Relaxed structures: C2/c LaNbO4(010) on P-43m Cu3NbS4(110)

3 cells of LaNbO4(010) on 2 of Cu3NbS4(110), with [101] along [001]; the film is strained by +2.3% and −5.0% in the plane and +2.2% along its normal. The learned potential PET-MAD placed the film on the substrate, for up to three pairs of terminations. DFT then relaxed up to 6 Å on each side of the interface, with the rest of the substrate held and the rest of the film rigid, and the same atoms of each slab alone.

The interface (30 Cu, 24 La, 34 Nb, 96 O and 40 S atoms), relaxed in r2SCAN+rVV10:
224
Lattice="5.4478 0 0 0 15.4086 0 0 0 56" pbc="T T F"
S 4.175 4.192 6.502
S 4.175 11.896 6.502
Cu 2.966 5.982 6.941
Cu 2.966 13.686 6.941
Nb 2.737 3.847 8.324
Nb 2.737 11.551 8.324
S 1.358 2.036 8.392
Cu 0.012 3.937 8.426
S 1.358 9.74 8.392
Cu 0.012 11.641 8.426
S 1.399 5.806 8.498
S 1.399 13.51 8.498
S 4.035 3.815 10.244
S 4.035 11.519 10.244
Cu 2.665 1.929 10.294
Cu 2.665 9.633 10.294
S 4.059 0.001 10.361
Cu 2.767 5.737 10.35
S 4.059 7.705 10.361
Cu 2.767 13.441 10.35
Cu 0 0 12.244
Nb 2.724 0 12.244
S 1.389 1.887 12.244
S 1.389 5.817 12.244
Cu 0 7.704 12.244
Nb 2.724 7.704 12.244
S 1.389 9.592 12.244
S 1.389 13.521 12.244
S 4.059 0 14.131
S 4.059 7.704 14.131
Cu 2.724 1.926 14.17
S 4.059 3.852 14.208
Cu 2.724 5.778 14.17
Cu 2.724 9.63 14.17
S 4.059 11.556 14.208
Cu 2.724 13.482 14.17
S 1.389 1.965 16.096
Cu 0 3.852 16.096
Nb 2.724 3.852 16.096
S 1.389 5.74 16.096
S 1.389 9.669 16.096
Cu 0 11.556 16.096
Nb 2.724 11.556 16.096
S 1.389 13.444 16.096
Cu 2.724 1.926 18.022
S 4.059 3.852 17.983
Cu 2.724 5.778 18.022
Cu 2.724 9.63 18.022
S 4.059 11.556 17.983
Cu 2.724 13.482 18.022
S 4.059 0 18.061
S 4.059 7.704 18.061
Cu 0 0 19.948
Nb 2.724 0 19.948
S 1.389 1.887 19.948
S 1.389 5.817 19.948
Cu 0 7.704 19.948
Nb 2.724 7.704 19.948
S 1.389 9.592 19.948
S 1.389 13.521 19.948
S 4.057 0.01 21.837
S 3.964 3.834 21.845
Cu 2.734 5.779 21.839
S 4.074 7.704 21.825
Cu 2.654 1.905 21.886
Cu 2.761 9.682 21.869
Cu 2.806 13.437 21.866
S 4.107 11.555 21.961
Cu 5.395 3.917 23.617
S 1.293 2.034 23.746
S 1.321 5.807 23.668
Cu 0.137 11.455 23.718
Nb 2.645 3.87 23.76
S 1.546 9.654 23.792
S 1.44 13.401 23.755
Nb 2.86 11.515 23.95
S 4.099 4.227 25.513
Cu 2.557 5.897 25.498
S 4.409 11.343 25.682
Cu 1.607 13.191 25.894
O 2.64 6.762 27.22
O 0.754 14.612 27.183
O 2.743 1.373 27.304
O 0.865 9.537 27.322
O 0.908 4.412 27.377
O 2.168 12.153 27.416
La 4.473 8.208 28.015
La 4.424 2.954 28.097
La 4.406 13.182 28.093
Nb 1.695 0.33 28.335
Nb 1.754 5.59 28.418
Nb 1.635 10.711 28.455
O 3.19 9.768 29.076
O 0.395 1.439 29.189
O 3.139 4.567 29.236
O 0.383 6.654 29.233
O 0.234 11.7 29.335
O 3.005 14.706 29.261
O 3.033 2.001 30.023
O 0.462 4.014 30.021
O 3.026 7.176 29.965
O 0.494 9.183 29.973
O 2.921 12.192 30.043
O 0.382 14.252 29.975
Nb 1.712 2.964 30.946
Nb 1.69 8.086 30.919
Nb 1.663 13.249 30.937
La 4.413 0.389 31.118
La 4.429 5.543 31.124
La 4.414 10.675 31.149
O 0.858 1.722 32.019
O 2.544 4.209 32.04
O 0.864 6.853 32.023
O 2.521 9.333 32.004
O 2.521 14.48 32.029
O 0.841 12.026 32.066
O 3.598 1.728 33.081
O 5.238 4.196 33.077
O 3.598 6.864 33.081
O 5.238 9.332 33.077
O 3.598 12 33.081
O 5.238 14.468 33.077
La 1.692 0.397 33.969
La 1.692 5.533 33.969
La 1.692 10.669 33.969
Nb 4.417 2.964 34.191
Nb 4.417 8.101 34.191
Nb 4.417 13.237 34.191
O 0.284 1.985 35.109
O 3.104 3.945 35.111
O 0.284 7.121 35.109
O 3.104 9.082 35.111
O 0.284 12.258 35.109
O 3.104 14.218 35.111
O 3.101 1.375 35.854
O 0.286 4.556 35.855
O 3.101 6.511 35.854
O 0.286 9.692 35.855
O 3.101 11.647 35.854
O 0.286 14.829 35.855
Nb 4.416 0.396 36.775
Nb 4.416 5.532 36.775
Nb 4.416 10.668 36.775
La 1.692 2.964 36.996
La 1.692 8.1 36.996
La 1.692 13.236 36.996
O 5.239 1.63 37.885
O 3.598 4.293 37.885
O 5.239 6.766 37.885
O 3.598 9.43 37.885
O 5.239 11.902 37.885
O 3.598 14.566 37.885
O 2.514 1.628 38.934
O 0.874 4.296 38.938
O 2.514 6.764 38.934
O 0.874 9.432 38.938
O 2.514 11.9 38.934
O 0.874 14.568 38.938
La 4.415 2.965 39.826
La 4.415 8.101 39.826
La 4.415 13.237 39.826
Nb 1.693 0.396 40.048
Nb 1.693 5.532 40.048
Nb 1.693 10.669 40.048
O 0.38 1.377 40.968
O 3.008 4.553 40.966
O 0.38 6.513 40.968
O 3.008 9.69 40.966
O 0.38 11.65 40.968
O 3.008 14.826 40.966
O 3.01 1.988 41.712
O 0.377 3.943 41.711
O 3.01 7.124 41.712
O 0.377 9.079 41.711
O 3.01 12.26 41.712
O 0.377 14.215 41.711
Nb 1.692 2.963 42.632
Nb 1.692 8.1 42.632
Nb 1.692 13.236 42.632
La 4.416 0.396 42.853
La 4.416 5.532 42.853
La 4.416 10.668 42.853
O 0.874 1.725 43.742
O 2.515 4.198 43.742
O 0.874 6.862 43.742
O 2.515 9.334 43.742
O 0.874 11.998 43.742
O 2.515 14.47 43.742
O 3.603 1.727 44.803
O 5.231 4.197 44.799
O 3.603 6.863 44.803
O 5.231 9.334 44.799
O 3.603 11.999 44.803
O 5.231 14.47 44.799
La 1.693 0.395 45.669
La 1.693 5.531 45.669
La 1.693 10.667 45.669
Nb 4.417 2.963 45.92
Nb 4.417 8.1 45.92
Nb 4.417 13.236 45.92
O 0.301 1.951 46.796
O 3.088 3.98 46.798
O 0.301 7.087 46.796
O 3.088 9.116 46.798
O 0.301 12.223 46.796
O 3.088 14.252 46.798
O 3.115 1.484 47.567
O 0.276 4.446 47.566
O 3.115 6.62 47.567
O 0.276 9.582 47.566
O 3.115 11.756 47.567
O 0.276 14.719 47.566
Nb 4.417 0.394 48.446
Nb 4.417 5.53 48.446
Nb 4.417 10.666 48.446
La 1.692 2.962 48.667
La 1.692 8.098 48.667
La 1.692 13.235 48.667
O 5.44 1.46 49.52
O 3.401 4.457 49.519
O 5.44 6.596 49.52
O 3.401 9.593 49.519
O 5.44 11.732 49.52
O 3.401 14.73 49.519

The strained slab of C2/c LaNbO4(010) alone (24 La, 24 Nb and 96 O atoms), relaxed in r2SCAN+rVV10:
144
Lattice="5.4478 0 0 0 15.4086 0 0 0 35.84" pbc="T T F"
O 2.703 1.458 6.8
O 0.673 4.485 6.798
O 2.703 6.594 6.8
O 0.673 9.622 6.798
O 2.703 11.73 6.8
O 0.673 14.758 6.798
La 4.419 2.964 7.634
La 4.419 8.1 7.634
La 4.419 13.237 7.634
Nb 1.693 0.398 7.888
Nb 1.693 5.535 7.887
Nb 1.693 10.671 7.887
O 3.009 4.433 8.749
O 3.009 9.569 8.748
O 3.009 14.705 8.749
O 0.386 1.503 8.76
O 0.386 6.639 8.76
O 0.385 11.775 8.76
O 3.004 1.933 9.522
O 0.39 4.003 9.518
O 3.004 7.069 9.521
O 0.39 9.139 9.518
O 3.004 12.205 9.522
O 0.39 14.275 9.518
Nb 1.692 2.962 10.409
Nb 1.692 8.098 10.409
Nb 1.692 13.234 10.409
La 4.417 0.394 10.654
La 4.418 5.53 10.654
La 4.418 10.667 10.654
O 0.868 1.736 11.53
O 2.521 4.188 11.528
O 0.868 6.872 11.53
O 2.521 9.324 11.528
O 0.868 12.008 11.53
O 2.521 14.46 11.528
O 3.6 1.726 12.591
O 5.24 4.194 12.586
O 3.6 6.862 12.591
O 5.24 9.33 12.586
O 3.6 11.998 12.591
O 5.24 14.466 12.586
La 1.693 0.395 13.478
La 1.693 5.531 13.478
La 1.693 10.667 13.478
Nb 4.418 2.962 13.7
Nb 4.418 8.098 13.7
Nb 4.418 13.235 13.7
O 0.286 1.983 14.619
O 3.105 3.943 14.621
O 0.286 7.119 14.619
O 3.105 9.079 14.621
O 0.286 12.255 14.619
O 3.105 14.216 14.621
O 3.103 1.372 15.364
O 0.287 4.554 15.365
O 3.103 6.508 15.364
O 0.287 9.69 15.365
O 3.103 11.645 15.364
O 0.287 14.826 15.365
Nb 4.417 0.393 16.285
Nb 4.417 5.529 16.285
Nb 4.417 10.666 16.285
La 1.694 2.961 16.506
La 1.694 8.098 16.506
La 1.694 13.234 16.506
O 5.24 1.628 17.395
O 3.599 4.291 17.395
O 5.24 6.764 17.395
O 3.599 9.427 17.395
O 5.24 11.9 17.395
O 3.599 14.564 17.395
O 2.516 1.625 18.443
O 0.876 4.294 18.448
O 2.516 6.762 18.443
O 0.876 9.43 18.448
O 2.516 11.898 18.443
O 0.876 14.566 18.448
La 4.417 2.963 19.335
La 4.417 8.099 19.335
La 4.417 13.235 19.335
Nb 1.694 0.394 19.558
Nb 1.694 5.53 19.558
Nb 1.694 10.666 19.558
O 0.382 1.375 20.478
O 3.01 4.551 20.476
O 0.382 6.511 20.478
O 3.01 9.687 20.476
O 0.382 11.648 20.478
O 3.01 14.824 20.476
O 3.011 1.986 21.222
O 0.379 3.94 21.221
O 3.011 7.122 21.222
O 0.379 9.077 21.221
O 3.011 12.258 21.222
O 0.379 14.213 21.221
Nb 1.693 2.961 22.142
Nb 1.693 8.098 22.142
Nb 1.693 13.234 22.142
La 4.418 0.393 22.363
La 4.418 5.53 22.363
La 4.418 10.666 22.363
O 0.875 1.723 23.252
O 2.516 4.196 23.252
O 0.875 6.859 23.252
O 2.516 9.332 23.252
O 0.875 11.995 23.252
O 2.516 14.468 23.252
O 3.604 1.725 24.313
O 5.232 4.195 24.309
O 3.604 6.861 24.313
O 5.232 9.331 24.309
O 3.604 11.997 24.313
O 5.232 14.468 24.309
La 1.694 0.393 25.179
La 1.694 5.529 25.179
La 1.694 10.665 25.179
Nb 4.418 2.961 25.43
Nb 4.418 8.098 25.43
Nb 4.418 13.234 25.43
O 0.303 1.949 26.305
O 3.09 3.978 26.308
O 0.303 7.085 26.305
O 3.09 9.114 26.308
O 0.303 12.221 26.305
O 3.09 14.25 26.308
O 3.117 1.481 27.077
O 0.277 4.444 27.076
O 3.117 6.618 27.077
O 0.277 9.58 27.076
O 3.117 11.754 27.077
O 0.277 14.716 27.076
Nb 4.418 0.392 27.955
Nb 4.418 5.528 27.955
Nb 4.418 10.664 27.955
La 1.693 2.96 28.177
La 1.693 8.096 28.177
La 1.693 13.232 28.177
O 5.441 1.458 29.03
O 3.402 4.455 29.029
O 5.441 6.594 29.03
O 3.402 9.591 29.029
O 5.441 11.73 29.03
O 3.402 14.727 29.029
